Relaxed structures from a DFT study of Ti(C6H6)2 adsorbed on Si-terminated C54-TiSi2(111)

They can include metastable forms and reference structures, such as a clean host or a free molecule. Learned potentials proposed many of the starting structures, and made any amorphous part.

A slab (C12H12Si64Ti33, net moment 0.4 μB), relaxed in rev-vdW-DF2 with the first 40 atoms held:
121
Lattice="13.9682 0 0 -5.9337 13.0041 0 0 0 25" pbc="T T F"
Si 10.981 0.555 6
Si 1.509 2.181 6
Si 6.006 3.806 6
Si 10.502 5.432 6
Si 1.03 7.057 6
Si 5.526 8.683 6
Si -3.946 10.308 6
Si 0.551 11.934 6
Si 8.08 1.548 6.934
Si -1.392 3.174 6.934
Si 3.104 4.799 6.934
Si 7.601 6.425 6.934
Si -1.871 8.05 6.934
Si 2.625 9.676 6.934
Si 7.122 11.301 6.934
Si -2.35 12.927 6.934
Ti 13.449 0.798 7.256
Ti 3.977 2.423 7.256
Ti 8.473 4.049 7.256
Ti -0.999 5.674 7.256
Ti 3.498 7.3 7.256
Ti 7.994 8.925 7.256
Ti -1.478 10.551 7.256
Ti 3.019 12.176 7.256
Ti 6.051 0.165 8.19
Ti 10.548 1.791 8.19
Ti 1.076 3.416 8.19
Ti 5.572 5.042 8.19
Ti 10.068 6.667 8.19
Ti 0.597 8.293 8.19
Ti 5.093 9.918 8.19
Ti -4.379 11.544 8.19
Si 1.948 1.04 8.512
Si 6.445 2.666 8.512
Si 10.941 4.291 8.512
Si 1.469 5.917 8.512
Si 5.965 7.542 8.512
Si -3.506 9.168 8.512
Si 0.99 10.793 8.512
Si 5.486 12.419 8.512
Si 8.505 0.45 9.454
Si 13.007 2.079 9.453
Si 3.534 3.703 9.457
Si 8.027 5.326 9.454
Si -1.452 6.954 9.456
Si 3.051 8.577 9.456
Si 7.547 10.203 9.454
Si -1.921 11.832 9.455
Si 4.337 1.292 9.739
Si 8.83 2.918 9.735
Si -0.647 4.55 9.733
Si 3.856 6.168 9.735
Si 8.349 7.79 9.719
Si -1.122 9.422 9.724
Si 3.376 11.045 9.731
Si 7.873 12.669 9.736
Si 10.92 0.662 10.546
Si 1.45 2.287 10.547
Si 5.454 8.784 10.545
Si -4.019 10.414 10.533
Si 0.485 12.041 10.546
Si 5.936 3.912 10.551
Si 10.448 5.534 10.624
Si 0.955 7.163 10.556
Ti 6.817 1.523 11.131
Ti 11.312 3.149 11.12
Ti 1.842 4.777 11.122
Ti 6.338 6.401 11.121
Ti -3.139 8.032 11.111
Ti 1.364 9.653 11.124
Ti 5.855 11.269 11.121
Ti -3.617 12.897 11.135
Ti 13.359 0.927 11.899
Ti 3.892 2.554 11.904
Ti 8.4 4.169 11.909
Ti -1.097 5.797 11.923
Ti 3.407 7.425 11.904
Ti 7.919 9.042 11.893
Ti -1.554 10.685 11.893
Ti 2.933 12.296 11.9
Si 9.212 1.823 12.243
Si -0.259 3.461 12.21
Si 8.772 6.682 12.197
Si -0.74 8.339 12.229
Si 4.695 0.215 12.266
Si 4.226 5.09 12.265
Si 3.744 9.959 12.265
Si 8.208 11.591 12.266
Si 11.072 0.378 12.903
Si 1.598 2.045 12.909
Si 6.106 3.691 12.915
Si 1.121 6.92 12.923
Si 5.624 8.564 12.904
Si -3.857 10.27 12.89
Si 0.639 11.822 12.907
Si 10.59 5.265 13.097
H 11.612 2.901 14.06
H -3.058 7.946 14.054
C 11.542 3.242 15.094
H 8.761 7.242 15.096
C -3.067 7.627 15.095
H 9.387 2.958 15.171
H -0.296 3.659 15.231
H -0.919 7.879 15.308
C 10.276 3.265 15.726
C 9.682 7.217 15.682
C -1.25 3.658 15.758
C -1.846 7.587 15.803
Ti 11.185 5.428 15.919
C 9.676 6.791 17.029
C 10.189 3.687 17.071
C -1.336 4.072 17.108
C -1.85 7.16 17.15
H 8.746 6.485 17.508
H 9.227 3.705 17.583
H -0.441 4.376 17.65
H -0.924 7.135 17.724
C 11.375 4.041 17.768
C -3.08 6.808 17.768
H 11.316 4.322 18.817
H 10.88 6.521 18.817

A slab (C12H12Si64Ti33, net moment 0.4 μB), relaxed in rev-vdW-DF2 with the first 40 atoms held:
121
Lattice="13.9682 0 0 -5.9337 13.0041 0 0 0 25" pbc="T T F"
Si 10.981 0.555 6
Si 1.509 2.181 6
Si 6.006 3.806 6
Si 10.502 5.432 6
Si 1.03 7.057 6
Si 5.526 8.683 6
Si -3.946 10.308 6
Si 0.551 11.934 6
Si 8.08 1.548 6.934
Si -1.392 3.174 6.934
Si 3.104 4.799 6.934
Si 7.601 6.425 6.934
Si -1.871 8.05 6.934
Si 2.625 9.676 6.934
Si 7.122 11.301 6.934
Si -2.35 12.927 6.934
Ti 13.449 0.798 7.256
Ti 3.977 2.423 7.256
Ti 8.473 4.049 7.256
Ti -0.999 5.674 7.256
Ti 3.498 7.3 7.256
Ti 7.994 8.925 7.256
Ti -1.478 10.551 7.256
Ti 3.019 12.176 7.256
Ti 6.051 0.165 8.19
Ti 10.548 1.791 8.19
Ti 1.076 3.416 8.19
Ti 5.572 5.042 8.19
Ti 10.068 6.667 8.19
Ti 0.597 8.293 8.19
Ti 5.093 9.918 8.19
Ti -4.379 11.544 8.19
Si 1.948 1.04 8.512
Si 6.445 2.666 8.512
Si 10.941 4.291 8.512
Si 1.469 5.917 8.512
Si 5.965 7.542 8.512
Si -3.506 9.168 8.512
Si 0.99 10.793 8.512
Si 5.486 12.419 8.512
Si 8.506 0.45 9.453
Si 13.005 2.08 9.455
Si 3.53 3.702 9.454
Si 8.031 5.33 9.453
Si -1.441 6.954 9.457
Si 3.052 8.577 9.454
Si 7.542 10.205 9.455
Si -1.924 11.828 9.455
Si 4.335 1.292 9.731
Si 8.832 2.916 9.735
Si -0.638 4.544 9.739
Si 3.855 6.17 9.735
Si 8.346 7.801 9.732
Si -1.119 9.419 9.735
Si 3.374 11.041 9.719
Si 7.871 12.673 9.724
Si 10.908 0.661 10.534
Si 1.444 2.289 10.546
Si 5.945 3.914 10.548
Si 10.444 5.539 10.548
Si 0.48 12.035 10.545
Si 0.962 7.163 10.552
Si 5.474 8.786 10.626
Si -4.019 10.414 10.557
Ti 6.814 1.516 11.121
Ti 11.311 3.145 11.135
Ti 1.843 4.775 11.132
Ti 6.336 6.402 11.12
Ti -3.133 8.028 11.122
Ti 1.364 9.653 11.122
Ti 5.855 11.284 11.11
Ti -3.61 12.905 11.124
Ti 13.373 0.931 11.893
Ti 3.893 2.543 11.9
Ti 8.384 4.177 11.899
Ti -1.083 5.806 11.905
Ti 3.427 7.419 11.91
Ti 7.896 9.048 11.922
Ti -1.568 10.676 11.905
Ti 2.944 12.292 11.894
Si 4.24 5.074 12.243
Si 8.736 6.711 12.207
Si 3.802 9.931 12.196
Si 8.255 11.59 12.226
Si 4.704 0.205 12.265
Si 9.169 1.837 12.265
Si -0.279 3.465 12.265
Si -0.748 8.341 12.264
Si 11.07 0.513 12.891
Si 1.599 2.069 12.907
Si 6.099 3.623 12.905
Si 10.592 5.292 12.91
Si 1.132 6.942 12.915
Si -3.855 10.168 12.924
Si 0.65 11.814 12.905
Si 5.616 8.511 13.103
H 6.662 6.15 14.058
H 6.041 11.209 14.06
H 3.854 10.523 15.031
C 6.595 6.491 15.091
C 5.998 10.886 15.098
H 4.44 6.208 15.173
H 8.724 6.91 15.223
H 8.14 11.115 15.383
C 4.756 10.482 15.644
C 5.33 6.514 15.726
C 7.771 6.909 15.753
C 7.194 10.83 15.846
Ti 6.237 8.678 15.916
C 4.702 10.048 16.987
C 5.247 6.933 17.072
C 7.689 7.327 17.101
C 7.142 10.393 17.189
H 3.754 9.749 17.433
H 4.287 6.952 17.587
H 8.585 7.631 17.64
C 6.434 7.291 17.765
C 5.889 10.047 17.764
H 8.048 10.356 17.792
H 6.377 7.573 18.814
H 5.844 9.752 18.81

A slab (C12H12Si64Ti33, net moment 0.4 μB), relaxed in rev-vdW-DF2 with the first 40 atoms held:
121
Lattice="13.9682 0 0 -5.9337 13.0041 0 0 0 25" pbc="T T F"
Si 10.981 0.555 6
Si 1.509 2.181 6
Si 6.006 3.806 6
Si 10.502 5.432 6
Si 1.03 7.057 6
Si 5.526 8.683 6
Si -3.946 10.308 6
Si 0.551 11.934 6
Si 8.08 1.548 6.934
Si -1.392 3.174 6.934
Si 3.104 4.799 6.934
Si 7.601 6.425 6.934
Si -1.871 8.05 6.934
Si 2.625 9.676 6.934
Si 7.122 11.301 6.934
Si -2.35 12.927 6.934
Ti 13.449 0.798 7.256
Ti 3.977 2.423 7.256
Ti 8.473 4.049 7.256
Ti -0.999 5.674 7.256
Ti 3.498 7.3 7.256
Ti 7.994 8.925 7.256
Ti -1.478 10.551 7.256
Ti 3.019 12.176 7.256
Ti 6.051 0.165 8.19
Ti 10.548 1.791 8.19
Ti 1.076 3.416 8.19
Ti 5.572 5.042 8.19
Ti 10.068 6.667 8.19
Ti 0.597 8.293 8.19
Ti 5.093 9.918 8.19
Ti -4.379 11.544 8.19
Si 1.948 1.04 8.512
Si 6.445 2.666 8.512
Si 10.941 4.291 8.512
Si 1.469 5.917 8.512
Si 5.965 7.542 8.512
Si -3.506 9.168 8.512
Si 0.99 10.793 8.512
Si 5.486 12.419 8.512
Si 8.51 0.454 9.453
Si 13.005 2.077 9.457
Si 3.531 3.701 9.454
Si 8.02 5.328 9.456
Si -1.445 6.952 9.455
Si 3.051 8.578 9.453
Si 7.55 10.207 9.455
Si -1.924 11.829 9.454
Si 4.334 1.293 9.733
Si 8.826 2.924 9.733
Si -0.64 4.543 9.735
Si 3.853 6.165 9.72
Si 8.35 7.796 9.725
Si -1.12 9.42 9.73
Si 3.377 11.044 9.736
Si 7.875 12.671 9.739
Si 10.922 0.662 10.548
Si 0.959 7.159 10.545
Si 5.454 8.789 10.534
Si -4.011 10.416 10.546
Si 0.491 12.042 10.548
Si 1.44 2.287 10.552
Si 5.951 3.91 10.623
Si 10.428 5.538 10.556
Ti 6.815 1.526 11.12
Ti 11.314 3.152 11.123
Ti 1.843 4.776 11.121
Ti 6.334 6.406 11.111
Ti -3.132 8.028 11.124
Ti 1.359 9.644 11.12
Ti 5.856 11.272 11.135
Ti -3.612 12.902 11.131
Ti 13.365 0.929 11.905
Ti 3.905 2.544 11.908
Ti 8.375 4.172 11.922
Ti -1.089 5.799 11.904
Ti 3.423 7.417 11.894
Ti 7.918 9.059 11.893
Ti -1.562 10.671 11.9
Ti 2.929 12.306 11.9
Si 4.718 0.197 12.239
Si 9.212 1.836 12.214
Si 4.277 5.056 12.198
Si 8.733 6.714 12.228
Si -0.269 3.465 12.264
Si -0.751 8.333 12.264
Si 3.713 9.966 12.265
Si 8.235 11.593 12.266
Si 11.071 0.418 12.91
Si 1.611 2.064 12.915
Si 10.593 5.293 12.923
Si 1.129 6.938 12.905
Si 5.615 8.641 12.891
Si -3.856 10.197 12.907
Si 0.644 11.75 12.905
Si 6.094 3.641 13.098
H 7.094 1.272 14.057
H 6.481 6.322 14.065
H 4.855 1.355 15.136
C 7.014 1.607 15.091
H 4.302 5.658 15.067
C 6.449 6 15.104
H 9.147 1.994 15.261
H 8.597 6.205 15.358
C 5.739 1.644 15.706
C 5.211 5.611 15.669
C 8.185 2.003 15.775
C 7.655 5.933 15.835
Ti 6.675 3.792 15.926
C 5.172 5.182 17.014
C 5.639 2.058 17.053
C 8.086 2.411 17.126
C 7.619 5.497 17.179
H 4.228 4.894 17.474
H 4.67 2.087 17.55
H 8.977 2.698 17.682
C 6.819 2.392 17.768
C 6.371 5.168 17.773
H 8.534 5.451 17.768
H 6.749 2.667 18.819
H 6.338 4.876 18.82

A slab (C12H12Si64Ti33, net moment 0.4 μB), relaxed in rev-vdW-DF2 with the first 40 atoms held:
121
Lattice="13.9682 0 0 -5.9337 13.0041 0 0 0 25" pbc="T T F"
Si 10.981 0.555 6
Si 1.509 2.181 6
Si 6.006 3.806 6
Si 10.502 5.432 6
Si 1.03 7.057 6
Si 5.526 8.683 6
Si -3.946 10.308 6
Si 0.551 11.934 6
Si 8.08 1.548 6.934
Si -1.392 3.174 6.934
Si 3.104 4.799 6.934
Si 7.601 6.425 6.934
Si -1.871 8.05 6.934
Si 2.625 9.676 6.934
Si 7.122 11.301 6.934
Si -2.35 12.927 6.934
Ti 13.449 0.798 7.256
Ti 3.977 2.423 7.256
Ti 8.473 4.049 7.256
Ti -0.999 5.674 7.256
Ti 3.498 7.3 7.256
Ti 7.994 8.925 7.256
Ti -1.478 10.551 7.256
Ti 3.019 12.176 7.256
Ti 6.051 0.165 8.19
Ti 10.548 1.791 8.19
Ti 1.076 3.416 8.19
Ti 5.572 5.042 8.19
Ti 10.068 6.667 8.19
Ti 0.597 8.293 8.19
Ti 5.093 9.918 8.19
Ti -4.379 11.544 8.19
Si 1.948 1.04 8.512
Si 6.445 2.666 8.512
Si 10.941 4.291 8.512
Si 1.469 5.917 8.512
Si 5.965 7.542 8.512
Si -3.506 9.168 8.512
Si 0.99 10.793 8.512
Si 5.486 12.419 8.512
Si 8.506 0.449 9.454
Si 12.996 2.077 9.455
Si 3.53 3.701 9.455
Si 8.026 5.327 9.453
Si -1.442 6.956 9.455
Si 3.051 8.578 9.454
Si 7.552 10.207 9.453
Si -1.921 11.83 9.457
Si 4.335 1.292 9.735
Si 8.828 2.914 9.719
Si -0.643 4.545 9.725
Si 3.855 6.169 9.73
Si 8.352 7.793 9.736
Si -1.117 9.42 9.739
Si 3.376 11.046 9.734
Si 7.867 12.677 9.733
Si 5.934 3.908 10.545
Si 10.429 5.538 10.534
Si 0.965 7.165 10.546
Si 5.466 8.79 10.548
Si -4.005 10.415 10.548
Si 10.928 0.658 10.625
Si 1.435 2.286 10.557
Si 0.482 12.04 10.552
Ti 6.818 1.525 11.121
Ti 11.309 3.156 11.11
Ti 1.843 4.777 11.125
Ti 6.335 6.393 11.12
Ti -3.137 8.021 11.135
Ti 1.363 9.651 11.131
Ti 5.857 11.278 11.119
Ti -3.613 12.904 11.123
Ti 13.349 0.92 11.923
Ti 3.886 2.548 11.905
Ti 8.398 4.165 11.893
Ti -1.075 5.808 11.893
Ti 3.413 7.419 11.9
Ti 7.904 9.054 11.9
Ti -1.562 10.682 11.905
Ti 2.946 12.296 11.909
Si 9.253 1.804 12.194
Si -0.261 3.462 12.23
Si 3.76 9.95 12.239
Si 8.253 11.588 12.213
Si 4.706 0.213 12.264
Si 4.224 5.082 12.264
Si 8.689 6.714 12.265
Si -0.758 8.342 12.265
Si 1.599 2.042 12.924
Si 6.104 3.686 12.905
Si 10.59 5.39 12.89
Si 1.119 6.945 12.908
Si 5.619 8.498 12.904
Si -3.856 10.171 12.91
Si 0.652 11.818 12.915
Si 11.069 0.385 13.1
H 11.442 3.071 14.068
H 6.105 11.019 14.054
H 9.261 2.389 15.053
C 11.405 2.745 15.106
C 6.043 11.357 15.089
H 3.886 11.091 15.176
H 8.177 11.754 15.218
H -0.418 2.965 15.375
C 10.167 2.347 15.661
C 4.78 11.386 15.728
C 12.607 2.684 15.844
C 7.225 11.76 15.75
Ti 11.642 0.537 15.923
C 10.121 1.913 17.004
C 4.704 11.802 17.076
C 7.15 12.172 17.101
C 12.563 2.248 17.188
H 9.175 1.617 17.456
H 3.745 11.828 17.592
H 8.05 12.466 17.639
C 11.314 1.907 17.772
H -0.495 2.206 17.785
C 5.896 12.147 17.767
H 11.275 1.611 18.818
H 5.844 12.425 18.817
